Relaxed point defects in Bi2Se3O10 (C2/c)

Each is one defect in a periodic cell, named by the atoms that it adds and removes. Nearby atoms may have rearranged, and its site needn't be the most stable one. Unless it was free, the lattice is the bulk crystal's, which may come from another functional.

Bi in place of one O atom (Bi13O59Se18, charge -1), loosely relaxed in r2SCAN:
90
Lattice="-4.8414 3.7838 -7.4423 3.1583 -7.5676 -7.4482 -7.9997 -11.3514 0.0059" pbc="T T T"
O -4.824 -8.382 -13.083
Se -2.424 -4.647 -13.13
O -8.45 -12.367 -12.9
O -1.123 -3.721 -12.692
Bi -5.766 -10.274 -12.32
O -5.907 -13.349 -12.011
O -6.214 -5.973 -11.996
O -2.704 -5.547 -11.77
Se -9.121 -11.951 -11.398
Se -1.205 -8.023 -11.433
O -6.509 -8.491 -11.136
O -0.002 -6.783 -11.078
O -3.637 -2.526 -11.141
O -7.984 -10.644 -11.042
Se -5.298 -14.534 -10.932
Se -5.477 -7.085 -10.947
O -3.77 -9.62 -10.826
O -8.519 -13.13 -10.31
O -5.341 -4.183 -10.19
Bi -0.816 -4.879 -10.143
Bi -8.741 -8.75 -10.015
O -5.417 -11.314 -9.764
Se -4.081 -3.161 -9.618
O -5.949 -14.092 -9.418
Se -4.057 -10.429 -9.419
O -6.155 -6.701 -9.407
O -1.875 -6.632 -9.21
O -9.771 -10.507 -9.11
O -2.763 -4.084 -9.108
O -2.796 -11.392 -8.948
O -10.688 -7.76 -8.848
Bi -7.17 -4.914 -8.69
Bi -7.232 -12.465 -8.552
Bi 0.616 -8.594 -8.611
O 0.536 -5.523 -8.372
O -7.468 -9.25 -8.207
O -4.293 -9.422 -8.123
O -4.281 -17.297 -7.905
Se -2.805 -14.628 -7.691
O -8.065 -14.405 -7.729
Se -2.729 -6.804 -7.736
Bi -4.634 -1.642 -7.587
Se -10.461 -10.73 -7.549
O -0.377 -10.328 -7.492
O -8.025 -6.742 -7.507
Se -6.901 -15.683 -7.289
O -9.602 -4.518 -7.3
Se -6.871 -8.036 -7.161
O -1.698 -8.099 -7.141
Se -7.281 -0.313 -7.108
O -9.336 -11.948 -6.995
O -5.358 -5.471 -6.974
O -5.308 2.017 -7.033
O -5.419 -13.137 -6.914
O -2.14 -5.569 -6.727
O -2.308 -13.438 -6.576
O -9.88 -9.416 -6.56
Bi -2.579 -10.078 -6.413
Bi -10.32 -6.44 -6.351
Bi -2.25 -2.903 -6.397
O 1.064 -7.566 -6.158
O -6.821 -11.211 -5.931
O -6.871 -3.615 -5.895
O 0.423 -4.731 -5.787
O -7.453 -8.481 -5.615
Se -5.586 -4.606 -5.583
Se -5.586 -12.235 -5.531
O -3.858 -8.519 -5.432
O -3.66 -0.984 -5.438
O -4.211 -11.394 -5.15
O -4.171 -3.857 -5.087
Bi -0.711 -6.475 -4.947
Bi -8.707 -10.169 -4.835
O -1.135 -2.128 -4.372
O -5.889 -5.567 -4.262
O -5.863 -13.135 -4.174
O -9.572 -8.267 -3.857
Se -4.414 -8.139 -3.868
O -1.514 -4.712 -3.69
O -3.228 -6.893 -3.473
O -6.899 -9.701 -3.152
Se -0.617 -3.264 -3.247
O -3.883 -1.641 -2.851
O -3.779 -9.359 -2.836
Bi -4.057 -4.944 -2.666
O -8.473 -11.573 -2.233
O -1.63 -2.922 -1.887
Se -7.174 -10.638 -1.815
O -5.322 -6.578 -1.742
O -3.006 -5.318 -0.71

Bi in place of one O atom (Bi13O59Se18, charge -3), loosely relaxed in r2SCAN:
90
Lattice="-4.8414 3.7838 -7.4423 3.1583 -7.5676 -7.4482 -7.9997 -11.3514 0.0059" pbc="T T T"
Se -2.414 -4.59 -13.1
O -8.445 -12.425 -12.957
O -4.691 -8.236 -12.925
O -1.108 -3.715 -12.565
Bi -5.602 -10.123 -12.175
O -5.954 -13.371 -12.037
O -6.22 -5.817 -11.854
O -2.775 -5.572 -11.841
Se -9.052 -11.958 -11.434
O -3.527 -2.115 -11.179
O -0.042 -6.61 -11.122
O -7.892 -10.715 -11.022
O -6.469 -8.342 -11.007
Se -5.393 -6.932 -10.86
O -3.76 -9.37 -10.598
O -8.473 -13.179 -10.372
O -5.069 -3.897 -10.322
O -0.688 -9.01 -10.224
Bi -8.807 -8.764 -10.013
Bi -0.768 -4.706 -10.019
O -5.246 -11.345 -9.787
Se -3.937 -2.796 -9.666
O -5.762 -14.115 -9.504
O -10.081 -10.469 -9.282
Se -3.971 -10.393 -9.321
O -5.851 -6.478 -9.27
O -2.023 -6.417 -9.207
O -2.614 -3.685 -9.129
O -10.794 -7.769 -9.038
O -2.62 -11.262 -8.932
Bi -7.191 -12.509 -8.607
Bi 0.65 -8.464 -8.501
Bi -7.36 -5.013 -8.536
O 0.581 -5.622 -8.38
O -7.521 -9.636 -8.323
O -8.273 -7.258 -8.088
O -7.949 -14.533 -7.975
O -4.313 -17.359 -7.905
O -4.326 -9.559 -7.933
Se -2.582 0.322 -7.755
Se -2.824 -6.777 -7.749
Se -2.712 -14.696 -7.631
O -9.363 -12.178 -7.424
Se -6.879 -15.747 -7.291
Se -7.063 -8.292 -7.33
O -9.553 -4.672 -7.265
Bi -5.385 -2.548 -7.262
O -0.228 -10.087 -7.212
O -1.719 -8.037 -7.207
O -5.25 2.217 -7.08
O -5.439 -13.145 -6.974
Se -7.162 -0.169 -6.99
O -10.171 -9.735 -6.683
O -2.369 -5.557 -6.664
O -2.204 -13.56 -6.464
O -6.857 -5.864 -6.508
Bi -2.497 -10.026 -6.336
Bi -10.359 -6.52 -6.313
O 1.126 -7.415 -6.086
Bi -2.556 -3.044 -6.121
O -6.92 -11.29 -5.898
O 0.26 -4.655 -5.874
O -7.823 -8.565 -5.829
Se -5.621 -12.258 -5.576
Se -5.627 -4.973 -5.614
O -3.878 -8.497 -5.506
O -6.544 -3.463 -5.515
O -3.077 -0.892 -5.307
O -4.256 -11.391 -5.234
Bi -8.978 -10.256 -4.858
Bi -0.71 -6.462 -4.837
O -3.878 -3.77 -4.662
O -5.825 -13.225 -4.26
O -0.955 -2.272 -4.32
Se -4.183 -0.428 -4.089
O -5.877 -5.565 -4.034
O -9.646 -8.27 -3.919
Se -4.394 -8.139 -3.907
Se -8.415 -7.018 -3.594
O -3.155 -6.943 -3.54
O -1.393 -4.782 -3.457
O -7.049 -9.579 -3.179
Se -0.535 -3.275 -3.075
O -3.872 -9.435 -2.945
Bi -3.967 -4.899 -2.775
O -8.577 -11.494 -2.33
Se -7.252 -10.591 -1.892
O -1.631 -2.848 -1.799
O -5.165 -6.691 -1.632
O -3.117 -5.031 -0.545

Bi in place of one O atom (Bi13O59Se18, charge +2, atomic moments summing to 0.8 μB), loosely relaxed in r2SCAN:
90
Lattice="-4.8414 3.7838 -7.4423 3.1583 -7.5676 -7.4482 -7.9997 -11.3514 0.0059" pbc="T T T"
Se -1.491 -4.804 -13.787
O -4.521 -8.428 -13.093
O -8.532 -12.428 -12.933
Bi -5.686 -10.077 -12.197
O -1.816 -4.955 -12.083
O -5.906 -13.427 -11.968
O -5.923 -5.688 -11.999
Bi -3.088 -2.883 -11.98
Se -9.056 -11.859 -11.403
O -6.522 -8.149 -11.274
O -7.94 -10.532 -11.169
Se -5.372 -14.662 -10.908
Se -5.377 -6.866 -10.877
O 0.098 -6.898 -10.946
O -3.91 -9.517 -10.5
O -8.439 -13.074 -10.366
Bi -8.806 -8.708 -10.062
Bi -0.575 -5 -9.989
O -3.968 -1.463 -9.946
O -5.696 -3.475 -9.818
O -5.499 -11.363 -9.559
O -6.046 -14.255 -9.402
O -6.014 -6.393 -9.373
O -3.051 -3.908 -9.441
O -2.017 -6.594 -9.278
O -9.685 -10.571 -9.2
Se -4.202 -10.432 -9.152
Se -4.296 -2.864 -9.133
O -10.647 -7.769 -8.856
O -2.867 -11.34 -8.721
Bi 0.829 -8.837 -8.585
Bi -7.301 -12.644 -8.45
Bi -7.247 -4.758 -8.424
O -7.477 -9.155 -8.283
O 0.687 -5.714 -8.311
O -7.746 -1.863 -8.187
Se -2.621 0.295 -7.851
O -4.398 -9.54 -7.77
Se -2.778 -7.018 -7.835
O -0.162 -10.698 -7.692
Se -2.798 -14.502 -7.544
O -8.08 -6.678 -7.5
O 0.004 -3.285 -7.546
O -4.53 -2.626 -7.527
O -1.648 -1.091 -7.458
Se -6.769 -15.849 -7.232
O -1.632 -8.237 -7.248
O -9.512 -4.376 -7.171
Se -7.043 -0.641 -7.214
Se -6.985 -8.038 -7.119
O -5.456 1.508 -7.072
O -5.339 -13.095 -6.866
O -5.464 -5.516 -6.762
O -2.321 -5.764 -6.739
O -10.14 -9.947 -6.638
O 2.143 -7.363 -6.614
O -2.201 -13.277 -6.526
Bi -10.167 -6.299 -6.402
Bi -2.442 -10.18 -6.307
Bi -2.486 -2.835 -6.156
O -6.992 -11.294 -6.054
O -6.959 -3.586 -5.902
O -7.82 -8.502 -5.706
O 0.604 -5.081 -5.738
Se -5.639 -12.131 -5.555
Se -5.713 -4.568 -5.429
O -3.552 -1.03 -5.424
O -3.461 -8.365 -5.326
O -4.374 -11.125 -5.171
O -4.356 -3.731 -4.952
Bi -8.819 -10.326 -4.832
Bi -1.535 -6.653 -4.836
O -1.093 -2.021 -4.585
O -5.887 -12.994 -4.164
O -1.724 -4.501 -4.174
O -6.061 -5.403 -4.04
Se -4.413 -8.092 -3.901
Se -4.266 -0.561 -3.948
O -9.689 -8.39 -3.846
O -3.444 -6.653 -3.552
Se -0.555 -3.302 -3.583
O -6.807 -9.861 -3.409
O -3.809 -1.762 -2.838
O -3.781 -9.148 -2.746
Bi -4.247 -4.776 -2.411
O -8.406 -11.515 -2.19
O -1.351 -3.007 -2.111
Se -7.059 -10.581 -1.938
O -5.414 -6.519 -1.654
O -7.171 -9.466 -0.73

Bi in place of one O atom (Bi13O59Se18, charge -2, atomic moments summing to 0.7 μB), loosely relaxed in r2SCAN:
90
Lattice="-4.8414 3.7838 -7.4423 3.1583 -7.5676 -7.4482 -7.9997 -11.3514 0.0059" pbc="T T T"
O -4.883 -8.439 -13.159
Se -2.419 -4.693 -13.048
O -8.494 -12.342 -12.887
O -1.136 -3.742 -12.605
Bi -5.799 -10.344 -12.457
O -6.028 -13.309 -11.988
O -6.149 -5.884 -12.022
O -2.722 -5.553 -11.674
Se -9.169 -11.9 -11.39
Se -1.218 -7.959 -11.311
O -8.086 -10.568 -11.066
O -6.535 -8.381 -11.125
O -3.551 -2.518 -11.106
O -3.738 -9.809 -10.979
Se -5.52 -7.002 -10.867
O -0.011 -6.753 -10.94
O -8.561 -13.061 -10.272
Bi -8.681 -8.622 -10.057
O -5.328 -4.026 -10.051
Bi -0.809 -4.843 -10.008
O -5.516 -11.215 -9.706
Se -4.028 -3.047 -9.564
Se -4.045 -10.477 -9.493
O -5.793 -14.037 -9.431
O -6.198 -6.577 -9.357
O -2.008 -6.606 -9.199
O -9.848 -10.334 -9.115
O -2.887 -11.534 -8.987
O -2.757 -4.001 -8.983
O -10.645 -7.613 -8.832
Bi 0.661 -8.662 -8.572
Bi -7.19 -12.533 -8.544
O 0.576 -5.677 -8.385
Bi -7.283 -4.796 -8.406
O -4.126 -9.342 -8.285
O -7.461 -9.171 -8.194
O -7.682 -1.635 -8.247
Se -2.869 -14.688 -7.902
O -7.978 -14.578 -7.905
O -4.464 -17.466 -7.797
Se -2.745 -6.9 -7.693
O -0.397 -10.421 -7.608
Se -10.381 -10.645 -7.534
O -9.803 -4.688 -7.528
O -8.045 -6.704 -7.438
Se -6.845 -15.815 -7.313
O -1.65 -8.171 -7.173
Bi -4.454 -1.565 -7.236
Se -7.288 -0.404 -7.182
Se -6.862 -7.972 -7.148
O -9.19 -11.747 -6.992
O -5.39 -5.009 -7.048
O -5.268 1.945 -6.924
O -2.271 -13.561 -6.771
O -5.6 -13.254 -6.77
O -2.051 -5.696 -6.707
O -9.956 -9.296 -6.518
Bi -2.521 -10.143 -6.419
Bi -10.427 -6.475 -6.334
O -7.467 -3.935 -6.188
Bi -2.206 -3.329 -6.24
O 1.073 -7.628 -6.108
O -6.684 -11.045 -5.878
O 0.43 -4.807 -5.824
O -3.901 -8.63 -5.572
O -7.446 -8.448 -5.604
Se -5.687 -4.049 -5.634
Se -5.616 -12.23 -5.463
O -3.578 -0.884 -5.288
O -4.114 -11.587 -5.188
O -3.729 -4.149 -5.014
Bi -0.702 -6.605 -4.851
Bi -8.691 -10.112 -4.842
O -1.09 -2.274 -4.422
O -5.934 -5.181 -4.345
O -5.964 -12.987 -4.043
Se -4.411 -8.187 -3.987
O -9.566 -8.23 -3.834
O -3.23 -6.891 -3.717
O -1.336 -4.808 -3.606
Se -8.435 -6.907 -3.548
Se -0.51 -3.311 -3.231
O -7.039 -9.582 -3.03
O -3.803 -9.372 -2.962
Bi -4.095 -4.962 -2.95
O -3.905 -1.617 -2.77
O -8.408 -11.691 -2.272
O -5.314 -6.696 -1.924
O -1.519 -2.942 -1.885
Se -7.227 -10.645 -1.774

Se in place of one Bi atom (Bi11O60Se19, charge +1), loosely relaxed in r2SCAN:
90
Lattice="-4.8414 3.7838 -7.4423 3.1583 -7.5676 -7.4482 -7.9997 -11.3514 0.0059" pbc="T T T"
Se -7.635 -13.427 -13.574
O -4.48 -8.505 -13.136
O -8.78 -12.317 -12.976
Se -2.414 -4.542 -13.029
O -1.087 -3.68 -12.541
Bi -5.634 -10.148 -12.231
O -6.453 -13.292 -12.144
O -5.884 -5.81 -12.033
O -2.707 -5.504 -11.701
O -6.44 -8.276 -11.236
Se -5.61 -14.527 -11.082
Se -9.315 -11.694 -11.112
O -8.082 -10.512 -11.101
Se -5.236 -6.996 -10.991
O -0.03 -6.854 -11
O -3.746 -9.723 -10.715
O -3.776 -1.983 -10.613
O -8.664 -12.933 -10.216
Bi -0.913 -4.989 -10.06
Bi -8.777 -8.555 -9.938
O -5.413 -11.439 -9.739
O -5.386 -3.798 -9.743
O -6.163 -14.119 -9.557
O -5.74 -6.52 -9.434
Se -4.031 -10.611 -9.338
O -9.894 -10.464 -9.266
Se -4.05 -2.927 -9.283
O -2.105 -6.642 -9.198
O -10.774 -7.719 -8.954
O -2.776 -11.62 -8.948
O -2.757 -3.887 -8.894
Bi 0.784 -8.677 -8.571
Bi -7.099 -5.024 -8.603
Bi -7.266 -12.449 -8.415
O -7.465 -9.467 -8.305
O -7.494 -1.695 -8.267
O 0.395 -5.549 -8.249
O -4.284 -17.091 -8.014
O -4.217 -9.673 -7.989
O -7.962 -7.003 -7.881
O -4.316 -2.085 -7.883
Se -2.681 0.46 -7.753
Se -2.802 -14.445 -7.675
Se -2.742 -7.048 -7.665
O -8.063 -14.38 -7.583
O -0.057 -10.557 -7.568
O -1.604 -0.88 -7.403
O -1.574 -8.32 -7.295
Se -6.988 -15.714 -7.191
Se -6.91 -8.242 -7.234
Se -6.932 -0.504 -7.192
O -9.852 -4.572 -7.01
O -5.336 2.147 -6.965
O -5.356 -13.073 -6.937
O -5.382 -5.532 -6.93
O -10.075 -9.737 -6.693
O -2.166 -13.329 -6.59
O -2.159 -5.845 -6.598
Bi -2.357 -10.203 -6.348
Bi -2.435 -2.711 -6.316
O -6.958 -11.296 -6.008
O 1.122 -7.375 -5.966
O -7.028 -3.796 -5.928
O -7.708 -8.517 -5.751
O 0.283 -4.692 -5.683
Se -5.612 -12.18 -5.555
O -3.566 -8.546 -5.477
Se -5.664 -4.655 -5.546
O -3.533 -0.973 -5.476
O -4.32 -11.229 -5.163
O -4.369 -3.701 -5.144
Bi -8.808 -10.226 -4.834
Bi -0.82 -6.426 -4.846
O -1.131 -2.065 -4.554
O -5.89 -13.073 -4.202
O -5.869 -5.605 -4.207
Se -4.272 -0.606 -3.975
O -9.706 -8.37 -3.852
Se -4.238 -8.207 -3.949
O -1.686 -4.556 -3.829
O -3.143 -6.883 -3.556
Se -0.545 -3.243 -3.472
O -6.93 -9.619 -3.271
O -3.592 -9.416 -2.918
O -3.691 -1.781 -2.882
Bi -3.935 -4.994 -2.626
O -8.557 -11.352 -2.283
O -1.194 -2.809 -1.954
Se -7.187 -10.499 -1.88
O -5.019 -6.761 -1.62

Se in place of one Bi atom (Bi11O60Se19, charge -1), loosely relaxed in r2SCAN:
90
Lattice="-4.8414 3.7838 -7.4423 3.1583 -7.5676 -7.4482 -7.9997 -11.3514 0.0059" pbc="T T T"
O -9.856 -14.096 -13.226
O -4.427 -8.451 -13.154
Se -2.616 -4.197 -13.239
Se -7.401 -14.085 -12.842
O -7.918 -12.38 -12.615
Bi -5.628 -10.143 -12.428
O -6.026 -5.777 -11.983
O -2.436 -5.059 -11.826
O -6.499 -8.283 -11.4
Se -9.107 -11.888 -11.289
O -0.024 -6.848 -11.076
Se -5.368 -7.007 -10.983
O -8.098 -10.562 -10.896
O -3.799 -2.195 -10.779
Se -5.282 -14.804 -10.697
O -3.909 -9.571 -10.55
O -8.739 -13.028 -10.114
Bi -0.744 -4.937 -10.079
Bi -8.969 -8.664 -9.861
O -5.27 -11.666 -9.688
O -5.38 -3.885 -9.596
O -6.304 -14.28 -9.466
O -5.965 -6.65 -9.436
Se -4.095 -10.578 -9.256
O -1.994 -6.604 -9.287
Se -4.007 -3.003 -9.347
O -10.167 -10.373 -9.153
O -2.699 -3.937 -8.929
O -2.661 -11.308 -8.846
O -10.896 -7.696 -8.814
Bi 0.704 -8.642 -8.626
Bi -7.298 -5.089 -8.469
Bi -7.217 -12.452 -8.427
O -7.552 -9.535 -8.313
O -7.517 -1.664 -8.272
O 0.418 -5.517 -8.207
O -4.162 -1.987 -8.044
O -4.483 -9.804 -7.844
O -8.095 -7.079 -7.804
Se -2.764 -7.045 -7.81
Se -2.545 -14.6 -7.597
O -0.046 -10.52 -7.574
Se -2.761 0.578 -7.6
O -8.052 -14.338 -7.47
O -1.755 -8.423 -7.491
Se -6.941 -8.291 -7.275
O -9.56 -12.053 -7.241
O -9.158 -4.144 -7.153
Se -6.917 -0.468 -7.232
Se 0.999 -4.362 -7.103
O -5.363 2.416 -7.085
O -5.271 -13.186 -6.938
O -2.168 -5.935 -6.662
O -5.586 -5.72 -6.743
O -2.198 -13.23 -6.561
O -10.145 -9.593 -6.564
Bi -2.385 -2.631 -6.372
Bi -2.447 -10.246 -6.321
O -6.918 -11.445 -6.1
O 0.593 -7.729 -6.074
O -6.683 -3.45 -5.983
O -7.562 -8.689 -5.752
Se -5.559 -12.28 -5.583
O 0.213 -4.761 -5.644
Se -5.614 -4.608 -5.514
O -3.683 -1.015 -5.52
O -3.613 -8.532 -5.443
O -4.319 -11.283 -5.158
O -4.111 -3.963 -5.236
Bi -8.708 -10.399 -4.88
Bi -0.979 -6.472 -4.797
O -8.901 -6.214 -4.675
O -1.129 -2.058 -4.559
O -5.872 -13.16 -4.226
O -5.994 -5.3 -4.057
Se -4.344 -8.118 -3.957
Se -4.334 -0.553 -4.008
O -1.678 -4.542 -3.779
O -6.744 -10.06 -3.589
O -9.388 -8.619 -3.619
O -3.266 -6.775 -3.595
Se -0.555 -3.244 -3.461
O -3.775 -1.764 -2.953
O -3.787 -9.276 -2.832
Bi -4.041 -4.883 -2.582
O -8.61 -11.299 -2.339
Se -7.185 -10.471 -2.022
O -1.23 -2.764 -1.968
O -5.29 -6.503 -1.726
O -7.417 -9.134 -1.126

Se in place of one Bi atom (Bi11O60Se19, charge -3), loosely relaxed in r2SCAN:
90
Lattice="-4.8414 3.7838 -7.4423 3.1583 -7.5676 -7.4482 -7.9997 -11.3514 0.0059" pbc="T T T"
O -2.215 -4.978 -14.433
O -4.536 -8.488 -13.138
Se -2.532 -3.938 -13.104
O -8.359 -12.26 -12.912
Bi -5.843 -10.178 -12.402
O -8.287 -15.318 -12.325
O -6.135 -5.754 -12.012
O -5.944 -13.847 -11.924
O -2.602 -4.98 -11.736
Se -9.077 -11.866 -11.488
O -6.586 -8.258 -11.41
O -7.995 -10.505 -11.037
Se -5.461 -6.967 -11.016
O -3.835 -2.149 -10.733
O -3.982 -9.457 -10.555
Se -5.196 -14.718 -10.508
O -8.485 -13.039 -10.328
Bi -0.839 -4.843 -10.275
Bi -8.921 -8.707 -10.018
O -5.333 -11.569 -9.781
O -5.394 -3.958 -9.704
O -6.087 -6.621 -9.476
O -10.011 -10.505 -9.319
Se -4.148 -10.516 -9.307
O -2.028 -6.598 -9.308
Se -4.081 -3.019 -9.343
O -6.088 -14.147 -9.214
O -2.716 -11.264 -8.938
O -10.87 -7.861 -8.886
O -2.742 -3.892 -8.908
Bi -7.362 -12.441 -8.522
Bi -7.345 -4.966 -8.48
Bi 0.813 -8.554 -8.444
O -7.49 -9.357 -8.35
O 0.427 -5.525 -8.186
O -7.587 -1.653 -8.248
O -4.358 -2.091 -8
O -4.519 -9.784 -7.86
Se -2.798 -6.987 -7.846
Se -2.765 0.446 -7.843
Se -2.66 -14.622 -7.6
O -7.99 -6.901 -7.616
O -0.099 -10.502 -7.531
O -0.109 -2.993 -7.509
O -1.669 -0.895 -7.49
O -1.812 -8.372 -7.448
Se -6.769 -8.146 -7.357
O -9.266 -4.153 -7.163
Se -7 -0.456 -7.176
Se -7.017 -15.697 -7.131
O -5.322 -13.043 -6.946
O -5.415 -5.559 -6.888
O -10.129 -9.761 -6.801
O -2.195 -5.875 -6.688
O -2.324 -13.24 -6.573
Bi -2.554 -10.193 -6.348
Bi -2.406 -2.676 -6.345
O -7.089 -11.433 -6.029
O 0.582 -7.689 -6.048
O -6.854 -3.592 -5.966
O -7.159 -8.628 -5.776
Se -9.965 -7.373 -5.685
Se -5.673 -12.187 -5.586
O 0.228 -4.742 -5.634
Se -5.629 -4.606 -5.552
O -3.6 -0.964 -5.568
O -3.701 -8.493 -5.425
O -4.446 -11.158 -5.152
O -4.244 -3.79 -5.142
Bi -8.742 -10.019 -4.922
Bi -0.924 -6.494 -4.89
O -1.171 -2.094 -4.548
O -5.879 -13.116 -4.234
O -5.957 -5.471 -4.178
Se -4.27 -0.503 -4.046
Se -4.409 -8.128 -3.913
O -1.728 -4.547 -3.725
O -3.168 0.831 -3.719
O -6.733 -10.014 -3.49
O -3.307 -6.819 -3.514
Se -0.615 -3.245 -3.409
O -9.186 -8.62 -3.179
O -3.701 -1.65 -2.959
O -3.828 -9.297 -2.802
Bi -4.048 -4.909 -2.58
O -8.598 -11.382 -2.326
Se -7.175 -10.576 -1.975
O -1.256 -2.754 -1.9
O -5.367 -6.493 -1.719
O -7.37 -9.374 -0.897

Se in place of one Bi atom (Bi11O60Se19, charge -2, atomic moments summing to 0.7 μB), loosely relaxed in r2SCAN:
90
Lattice="-4.8414 3.7838 -7.4423 3.1583 -7.5676 -7.4482 -7.9997 -11.3514 0.0059" pbc="T T T"
O -2.263 -5.018 -14.474
O -4.512 -8.477 -13.126
Se -2.599 -4 -13.14
O -8.512 -12.212 -12.866
O -8.24 -15.176 -12.459
Bi -5.792 -10.154 -12.365
O -5.986 -13.698 -11.999
O -6.13 -5.773 -11.97
O -2.565 -5.064 -11.793
Se -9.159 -11.819 -11.398
O -6.567 -8.277 -11.351
O -8.017 -10.507 -10.962
Se -5.451 -6.971 -10.961
O -3.808 -2.165 -10.775
Se -5.253 -14.78 -10.715
O -3.961 -9.494 -10.555
O -8.545 -13.037 -10.306
Bi -0.85 -4.903 -10.257
Bi -8.881 -8.686 -9.962
O -5.316 -11.594 -9.766
O -5.363 -3.932 -9.673
O -6.089 -14.247 -9.367
O -6.079 -6.631 -9.419
Se -4.031 -3.005 -9.362
Se -4.135 -10.536 -9.291
O -2.047 -6.589 -9.324
O -10.035 -10.407 -9.181
O -2.706 -11.291 -8.914
O -2.695 -3.894 -8.942
O -10.85 -7.75 -8.744
Bi -7.312 -12.497 -8.556
Bi 0.752 -8.592 -8.466
Bi -7.308 -4.959 -8.475
O -7.509 -9.349 -8.292
O 0.413 -5.551 -8.26
O -7.559 -1.661 -8.248
O -4.252 -2.046 -8.028
O -4.501 -9.79 -7.853
Se -2.804 -6.992 -7.849
Se -2.698 0.52 -7.668
Se -2.651 -14.608 -7.591
O -8.019 -6.877 -7.592
O -0.076 -3.025 -7.557
O -0.098 -10.521 -7.547
O -1.807 -8.377 -7.488
O -1.585 -0.837 -7.379
Se -6.995 -15.736 -7.194
Se -6.911 -8.173 -7.189
O -9.317 -4.23 -7.154
Se -6.983 -0.463 -7.176
O -5.294 -13.126 -6.946
O -5.422 -5.557 -6.883
O -2.194 -5.883 -6.696
O -2.254 -13.241 -6.572
O -10.014 -9.728 -6.597
Bi -2.393 -2.674 -6.354
Bi -2.523 -10.198 -6.345
O -6.957 -11.383 -6.08
O 0.529 -7.746 -6.054
O -6.861 -3.591 -5.961
Se -10.174 -6.867 -5.858
O -7.573 -8.619 -5.68
O 0.276 -4.779 -5.692
Se -5.6 -12.229 -5.6
O -3.608 -0.991 -5.559
Se -5.626 -4.599 -5.548
O -3.692 -8.51 -5.43
O -4.352 -11.234 -5.163
O -4.243 -3.777 -5.155
Bi -0.936 -6.47 -4.886
Bi -8.693 -10.406 -4.802
O -1.123 -2.026 -4.572
O -5.882 -13.104 -4.228
O -5.947 -5.463 -4.171
Se -4.3 -0.557 -4.041
Se -4.374 -8.122 -3.911
O -1.713 -4.484 -3.819
O -3.183 0.763 -3.697
O -6.712 -10.05 -3.473
O -9.314 -8.629 -3.517
O -3.275 -6.808 -3.528
Se -0.591 -3.211 -3.437
O -3.732 -1.715 -2.964
O -3.797 -9.291 -2.803
Bi -4.054 -4.909 -2.571
O -8.575 -11.375 -2.315
Se -7.168 -10.543 -1.935
O -1.259 -2.751 -1.939
O -5.324 -6.516 -1.713
O -7.446 -9.28 -0.947

Se in place of one O atom (Bi12O59Se19, charge +2), loosely relaxed in r2SCAN:
90
Lattice="-4.8414 3.7838 -7.4423 3.1583 -7.5676 -7.4482 -7.9997 -11.3514 0.0059" pbc="T T T"
O -4.645 -8.412 -13.102
O -8.379 -12.369 -12.989
Se -2.435 -4.564 -13.032
O -1.028 -3.789 -12.61
Bi -5.794 -10.183 -12.244
O -5.851 -13.416 -12.079
O -6.02 -5.791 -11.992
O -2.815 -5.351 -11.629
Se -9.06 -11.992 -11.478
O -6.529 -8.314 -11.235
O -7.985 -10.639 -11.096
Se -1.498 -7.795 -11.002
Se -5.381 -6.998 -10.96
O -0.203 -6.663 -11
O -3.661 -2.223 -10.996
O -3.638 -9.724 -10.852
O -8.407 -13.162 -10.41
Bi -8.875 -8.788 -10.077
Bi -0.804 -4.667 -10.133
O -0.923 -9.01 -10.009
O -5.351 -11.279 -9.756
O -5.31 -3.739 -9.804
O -5.824 -14.083 -9.46
Se -3.924 -10.492 -9.413
O -5.959 -6.56 -9.418
Se -4.069 -2.639 -9.392
O -9.935 -10.597 -9.239
O -2.055 -6.45 -9.186
O -2.729 -11.521 -8.916
O -10.721 -7.781 -8.902
O -2.723 -3.568 -8.847
Bi -7.09 -12.438 -8.656
Bi -7.274 -4.956 -8.711
Bi 0.699 -8.563 -8.468
O 0.57 -5.599 -8.431
O -7.547 -9.378 -8.308
O -7.534 -1.627 -8.191
O -4.119 -9.457 -8.134
O -4.327 -17.358 -7.94
O -7.908 -14.503 -7.861
Se -2.698 -14.652 -7.755
O -8.072 -6.862 -7.713
Se -2.762 -6.899 -7.672
Se -2.571 0.278 -7.737
O -0.211 -10.444 -7.516
O -9.595 -4.63 -7.414
Se -6.835 -15.836 -7.303
O -9.441 -12.347 -7.342
Se -6.993 -8.173 -7.245
O -1.591 -8.135 -7.199
Se -7.085 -0.367 -7.109
O -5.484 -13.127 -6.933
O -5.417 2.025 -6.905
O -5.476 -5.666 -6.83
O -10.102 -9.852 -6.658
O -2.165 -13.485 -6.64
O -2.222 -5.674 -6.627
Bi -1.801 -3.192 -6.581
Bi -2.468 -10.095 -6.369
Bi -10.318 -6.479 -6.391
Se -4.585 -1.985 -6.246
O 1.193 -7.312 -6.081
O -6.941 -11.207 -5.972
O -7.083 -3.733 -6.044
O 0.185 -4.672 -5.901
O -7.797 -8.502 -5.753
Se -5.659 -12.188 -5.573
Se -5.848 -4.698 -5.574
O -3.746 -8.488 -5.513
O -4.433 -3.623 -5.365
O -4.29 -11.33 -5.228
O -3.798 -0.933 -5.13
Bi -8.806 -10.227 -4.821
Bi -0.714 -6.544 -4.763
O -1.107 -2.168 -4.62
O -5.919 -13.088 -4.207
O -5.911 -5.408 -4.11
Se -4.332 -8.092 -3.969
O -9.676 -8.304 -3.821
O -1.55 -4.648 -3.814
O -3.14 -6.849 -3.57
Se -8.457 -7.045 -3.54
Se -0.629 -3.213 -3.369
O -6.973 -9.73 -3.215
O -3.737 -9.348 -2.957
Bi -3.892 -4.952 -2.539
O -0.505 -0.275 -2.293
O -1.673 -2.837 -2.064
Se -7.213 -10.667 -1.866
O -5.073 -6.643 -1.765
